Relaxed structures: Ti2Ta2Co

One point defect at a time was put into Ti2Ta2Co: Ti-on-Co antisite; Ta vacancy; Co-on-Ta antisite. The perfect cell has 25 atoms. Its lattice was held, and the atoms relaxed.

Ti2Ta2Co (I4/mmm), spin-polarized, relaxed in PBEsol:
{"group": "I4/mmm", "cell": {"a": 3.103, "c": 16.001}, "sites": [["Co", "2a", 0, 0, 0], ["Ta", "4e", 0, 0, 0.1961], ["Ti", "4e", 0, 0, 0.4107]]}

Ti2Ta2Co (I4/mmm), spin-polarized, relaxed in r2SCAN:
{"group": "I4/mmm", "cell": {"a": 3.101, "c": 16.643}, "sites": [["Co", "2a", 0, 0, 0], ["Ta", "4e", 0, 0, 0.1952], ["Ti", "4e", 0, 0, 0.4118]]}

A neutral Ti-on-Co antisite in Ti2Ta2Co (I4/mmm), 25-atom cell, spin-polarized, relaxed in PBEsol:
{"group": "I4/m", "cell": {"a": 6.938, "c": 16.001}, "sites": [["Co", "8h", 0.1036, 0.709, 0.5], ["Ta", "4e", 0, 0, 0.189], ["Ta", "16i", 0.1008, 0.7011, 0.3026], ["Ti", "2a", 0, 0, 0], ["Ti", "4e", 0, 0, 0.4096], ["Ti", "16i", 0.1049, 0.6866, 0.0897]]}

A neutral Ti-on-Co antisite in Ti2Ta2Co (I4/mmm), 25-atom cell, spin-polarized, relaxed in r2SCAN (doubtful):
{"group": "I4/m", "cell": {"a": 6.934, "c": 16.643}, "sites": [["Co", "8h", 0.1028, 0.7042, 0.5], ["Ta", "4e", 0, 0, 0.1903], ["Ta", "16i", 0.1006, 0.7018, 0.3031], ["Ti", "2a", 0, 0, 0], ["Ti", "4e", 0, 0, 0.4117], ["Ti", "16i", 0.1048, 0.6883, 0.0895]]}

A neutral Ta vacancy in Ti2Ta2Co (I4/mmm), 25-atom cell, spin-polarized, relaxed in PBEsol:
{"group": "I4", "cell": {"a": 6.938, "c": 16.001}, "sites": [["Co", "2a", 0, 0, 0.4043], ["Co", "8c", 0.0986, 0.6917, 0.8988], ["Ta", "2a", 0, 0, 0.5976], ["Ta", "8c", 0.0854, 0.6968, 0.704], ["Ta", "8c", 0.0935, 0.721, 0.0994], ["Ti", "2a", 0, 0, 0.8078], ["Ti", "2a", 0, 0, 0.9783], ["Ti", "8c", 0.0994, 0.699, 0.4907], ["Ti", "8c", 0.0994, 0.7121, 0.3093]]}

A neutral Ta vacancy in Ti2Ta2Co (I4/mmm), 25-atom cell, spin-polarized, relaxed in r2SCAN (doubtful):
{"group": "I4", "cell": {"a": 6.934, "c": 16.643}, "sites": [["Co", "2a", 0, 0, 0.4048], ["Co", "8c", 0.0992, 0.6953, 0.8983], ["Ta", "2a", 0, 0, 0.5974], ["Ta", "8c", 0.0846, 0.6925, 0.7039], ["Ta", "8c", 0.094, 0.7217, 0.0986], ["Ti", "2a", 0, 0, 0.8081], ["Ti", "2a", 0, 0, 0.9783], ["Ti", "8c", 0.0986, 0.6997, 0.4904], ["Ti", "8c", 0.0993, 0.71, 0.3107]]}

A neutral Co-on-Ta antisite in Ti2Ta2Co (I4/mmm), 25-atom cell, spin-polarized, relaxed in PBEsol:
{"group": "I4", "cell": {"a": 6.938, "c": 16.001}, "sites": [["Co", "2a", 0, 0, 0.2162], ["Co", "2a", 0, 0, 0.3997], ["Co", "8c", 0.1033, 0.6941, 0.8985], ["Ta", "2a", 0, 0, 0.597], ["Ta", "8c", 0.0941, 0.6974, 0.7034], ["Ta", "8c", 0.0949, 0.7158, 0.0993], ["Ti", "2a", 0, 0, 0.8057], ["Ti", "2a", 0, 0, 0.9792], ["Ti", "8c", 0.0992, 0.6988, 0.4902], ["Ti", "8c", 0.0995, 0.7058, 0.3092]]}

A neutral Co-on-Ta antisite in Ti2Ta2Co (I4/mmm), 25-atom cell, spin-polarized, relaxed in r2SCAN (doubtful):
{"group": "I4", "cell": {"a": 6.934, "c": 16.643}, "sites": [["Co", "2a", 0, 0, 0.21], ["Co", "2a", 0, 0, 0.4022], ["Co", "8c", 0.1004, 0.6967, 0.8983], ["Ta", "2a", 0, 0, 0.5976], ["Ta", "8c", 0.0908, 0.6932, 0.7041], ["Ta", "8c", 0.0963, 0.7165, 0.0985], ["Ti", "2a", 0, 0, 0.8076], ["Ti", "2a", 0, 0, 0.9802], ["Ti", "8c", 0.0978, 0.6992, 0.49], ["Ti", "8c", 0.0998, 0.7078, 0.3097]]}
